Relaxed structures: Pnma PtSi(011) on Pna21 CdP2(100)

3 cells of PtSi(011) on 4 of CdP2(100), with [100] along [010]; the film is strained by −0.7% and −3.7% in the plane and +2.7% along its normal. The learned potential PET-MAD placed the film on the substrate, for up to three pairs of terminations. DFT then relaxed up to 6 Å on each side of the interface, with the rest of the substrate held and the rest of the film rigid, and the same atoms of each slab alone.

The interface (32 Cd, 64 P, 48 Pt and 48 Si atoms), relaxed in r2SCAN+rVV10:
192
Lattice="0 5.4024 0 -20.6803 0 0 0 0 44.8" pbc="T T F"
P -16.158 2.498 7.021
P -10.988 2.498 7.021
P -5.818 2.498 7.021
P -0.648 2.498 7.021
Cd -17.885 0.645 7.307
Cd -12.715 0.645 7.307
Cd -7.545 0.645 7.307
Cd -2.375 0.645 7.307
P -17.269 3.843 8.314
P -12.099 3.843 8.314
P -6.929 3.843 8.314
P -1.759 3.843 8.314
P -19.97 1.497 8.466
P -14.8 1.497 8.466
P -9.63 1.497 8.466
P -4.46 1.497 8.466
P -18.892 3.017 9.572
P -13.722 3.017 9.572
P -8.552 3.017 9.572
P -3.382 3.017 9.572
Cd -20.666 4.845 9.912
Cd -15.496 4.845 9.912
Cd -10.326 4.845 9.912
Cd -5.156 4.845 9.912
Cd -18.093 2.16 11.806
Cd -12.922 2.16 11.806
Cd -7.752 2.16 11.806
Cd -2.582 2.16 11.806
P -16.305 0.318 12.14
P -11.135 0.318 12.14
P -5.965 0.318 12.14
P -0.795 0.318 12.14
P -17.323 4.176 13.264
P -12.153 4.176 13.264
P -6.983 4.176 13.264
P -1.813 4.176 13.264
P -19.908 1.226 13.389
P -14.738 1.226 13.389
P -9.568 1.226 13.389
P -4.398 1.226 13.389
P -18.89 5.085 14.512
P -13.72 5.085 14.512
P -8.55 5.085 14.512
P -3.38 5.085 14.512
Cd -20.677 3.242 14.847
Cd -15.507 3.242 14.847
Cd -10.337 3.242 14.847
Cd -5.167 3.242 14.847
Cd -18.093 0.541 16.765
Cd -12.922 0.541 16.765
Cd -7.752 0.541 16.765
Cd -2.582 0.541 16.765
P -16.305 2.384 17.1
P -11.135 2.384 17.1
P -5.965 2.384 17.1
P -0.795 2.384 17.1
P -17.323 3.927 18.224
P -12.153 3.927 18.224
P -6.983 3.927 18.224
P -1.813 3.927 18.224
P -19.908 1.475 18.348
P -14.738 1.475 18.348
P -9.568 1.475 18.348
P -4.398 1.475 18.348
P -18.89 3.019 19.472
P -13.72 3.019 19.472
P -8.55 3.019 19.472
P -3.38 3.019 19.472
Cd -20.677 4.861 19.807
Cd -15.507 4.861 19.807
Cd -10.337 4.861 19.807
Cd -5.167 4.861 19.807
Cd -13.009 2.075 21.669
Cd -7.7 2.199 21.733
Cd -2.647 2.201 21.74
Cd -18.024 2.137 21.753
P -11.196 0.31 21.95
P -0.839 0.368 21.962
P -5.92 0.334 22.12
P -16.262 0.224 22.162
P -12.109 4.08 23.021
P -1.848 4.244 23.113
P -19.935 1.187 23.233
P -9.646 1.254 23.168
P -17.285 4.102 23.349
P -6.982 4.217 23.259
P -14.681 1.175 23.368
P -4.417 1.334 23.386
P -19.163 4.866 24.274
P -13.63 4.885 24.329
P -8.773 5.023 24.261
P -3.306 5.147 24.424
Cd -0.352 2.996 24.84
Cd -10.529 3.102 24.834
Cd -15.537 3.138 25.105
Cd -5.556 2.944 25.167
Si -12.686 0.006 26.394
Si -8.981 0.585 26.366
Si -2.347 0.69 26.355
Si -19.379 0.034 26.473
Si -16.086 0.844 26.53
Si -5.77 5.284 26.553
Pt -11.096 1.701 27.173
Pt -0.281 1.692 27.24
Pt -7.094 1.725 27.339
Pt -10.631 4.432 27.372
Pt -14.003 1.75 27.452
Pt -17.407 4.418 27.49
Pt -0.768 4.428 27.481
Pt -4.235 1.653 27.586
Pt -3.648 4.367 27.557
Pt -18.057 1.69 27.688
Pt -14.578 4.464 27.668
Pt -7.739 4.435 27.831
Si -9.178 2.62 28.321
Si -19.483 3.446 28.418
Si -2.189 2.645 28.46
Si -12.522 3.414 28.45
Si -5.673 3.422 28.542
Si -16.002 2.669 28.56
Si -10.875 0.006 29.535
Si -0.54 0.725 29.472
Si -17.774 0.039 29.603
Si -3.967 0.029 29.607
Si -14.312 0.705 29.569
Si -7.438 0.739 29.554
Pt -12.306 1.742 30.407
Pt -5.407 1.736 30.43
Pt -19.203 1.737 30.472
Pt -15.748 4.416 30.458
Pt -1.928 4.422 30.45
Pt -9.442 1.738 30.636
Pt -8.835 4.428 30.551
Pt -19.76 4.429 30.729
Pt -2.517 1.729 30.805
Pt -12.851 4.437 30.825
Pt -16.307 1.725 30.861
Pt -5.95 4.431 30.85
Si -14.247 2.694 31.69
Si -7.399 2.675 31.665
Si -0.477 2.693 31.677
Si -10.814 3.447 31.666
Si -17.735 3.472 31.683
Si -3.909 3.463 31.682
Si -19.421 0.78 32.691
Si -12.528 0.78 32.691
Si -5.634 0.78 32.691
Si -15.989 5.387 32.684
Si -9.096 5.387 32.684
Si -2.202 5.387 32.684
Pt -17.388 1.742 33.61
Pt -10.494 1.742 33.61
Pt -3.601 1.742 33.61
Pt -13.949 4.433 33.596
Pt -7.056 4.433 33.596
Pt -0.162 4.433 33.596
Pt -14.48 1.716 33.935
Pt -7.586 1.716 33.935
Pt -0.693 1.716 33.935
Pt -17.937 4.457 33.928
Pt -11.044 4.457 33.928
Pt -4.15 4.457 33.928
Si -19.361 2.742 34.836
Si -12.467 2.742 34.836
Si -5.574 2.742 34.836
Si -15.912 3.434 34.833
Si -9.019 3.434 34.833
Si -2.126 3.434 34.833
Si -14.211 0.017 35.914
Si -7.318 0.017 35.914
Si -0.424 0.017 35.914
Si -17.659 0.767 35.916
Si -10.765 0.767 35.916
Si -3.872 0.767 35.916
Pt -19.088 4.408 36.747
Pt -12.194 4.408 36.747
Pt -5.301 4.408 36.747
Pt -15.641 1.778 36.754
Pt -8.748 1.778 36.754
Pt -1.854 1.778 36.754
Pt -19.657 1.73 36.971
Pt -12.764 1.73 36.971
Pt -5.87 1.73 36.971
Pt -16.213 4.452 36.964
Pt -9.32 4.452 36.964
Pt -2.426 4.452 36.964
Si -17.614 2.651 37.849
Si -10.72 2.651 37.849
Si -3.827 2.651 37.849
Si -14.164 3.533 37.842
Si -7.271 3.533 37.842
Si -0.377 3.533 37.842

The strained slab of Pnma PtSi(011) alone (48 Pt and 48 Si atoms), relaxed in r2SCAN+rVV10:
96
Lattice="0 5.4024 0 -20.6803 0 0 0 0 25.6" pbc="T T F"
Si -16.017 0.777 7.076
Si -9.124 0.777 7.076
Si -2.23 0.777 7.076
Si -19.465 5.34 7.075
Si -12.571 5.34 7.075
Si -5.678 5.34 7.075
Pt -13.968 1.706 8.064
Pt -7.074 1.706 8.064
Pt -0.181 1.706 8.064
Pt -17.414 4.41 8.06
Pt -10.521 4.41 8.06
Pt -3.627 4.41 8.06
Pt -14.582 4.448 8.25
Pt -7.689 4.448 8.25
Pt -0.795 4.448 8.25
Pt -18.029 1.668 8.253
Pt -11.135 1.668 8.253
Pt -4.242 1.668 8.253
Si -15.991 2.664 9.043
Si -9.097 2.664 9.043
Si -2.204 2.664 9.043
Si -19.437 3.453 9.041
Si -12.544 3.453 9.041
Si -5.651 3.453 9.041
Si -17.747 0.03 10.154
Si -10.854 0.03 10.154
Si -3.961 0.03 10.154
Si -14.3 0.683 10.157
Si -7.406 0.683 10.157
Si -0.513 0.683 10.157
Pt -19.176 1.709 11.099
Pt -12.283 1.709 11.099
Pt -5.389 1.709 11.099
Pt -15.734 4.402 11.087
Pt -8.841 4.402 11.087
Pt -1.947 4.402 11.087
Pt -16.291 1.711 11.386
Pt -9.398 1.711 11.386
Pt -2.504 1.711 11.386
Pt -19.741 4.4 11.375
Pt -12.848 4.4 11.375
Pt -5.954 4.4 11.375
Si -14.255 2.669 12.283
Si -7.361 2.669 12.283
Si -0.468 2.669 12.283
Si -17.704 3.444 12.279
Si -10.811 3.444 12.279
Si -3.917 3.444 12.279
Si -19.41 0.751 13.295
Si -12.517 0.751 13.295
Si -5.623 0.751 13.295
Si -15.978 5.357 13.287
Si -9.085 5.357 13.287
Si -2.191 5.357 13.287
Pt -17.377 1.713 14.213
Pt -10.483 1.713 14.213
Pt -3.59 1.713 14.213
Pt -13.938 4.404 14.199
Pt -7.045 4.404 14.199
Pt -0.151 4.404 14.199
Pt -14.469 1.687 14.539
Pt -7.575 1.687 14.539
Pt -0.682 1.687 14.539
Pt -17.926 4.428 14.531
Pt -11.033 4.428 14.531
Pt -4.139 4.428 14.531
Si -19.35 2.713 15.44
Si -12.456 2.713 15.44
Si -5.563 2.713 15.44
Si -15.901 3.405 15.436
Si -9.008 3.405 15.436
Si -2.115 3.405 15.436
Si -17.648 0.738 16.52
Si -10.754 0.738 16.52
Si -3.861 0.738 16.52
Si -14.2 5.39 16.517
Si -7.307 5.39 16.517
Si -0.413 5.39 16.517
Pt -15.63 1.748 17.357
Pt -8.736 1.748 17.357
Pt -1.843 1.748 17.357
Pt -19.076 4.379 17.351
Pt -12.183 4.379 17.351
Pt -5.29 4.379 17.351
Pt -19.646 1.701 17.575
Pt -12.752 1.701 17.575
Pt -5.859 1.701 17.575
Pt -16.202 4.423 17.568
Pt -9.309 4.423 17.568
Pt -2.415 4.423 17.568
Si -14.153 3.504 18.445
Si -7.259 3.504 18.445
Si -0.366 3.504 18.445
Si -17.602 2.622 18.453
Si -10.709 2.622 18.453
Si -3.816 2.622 18.453
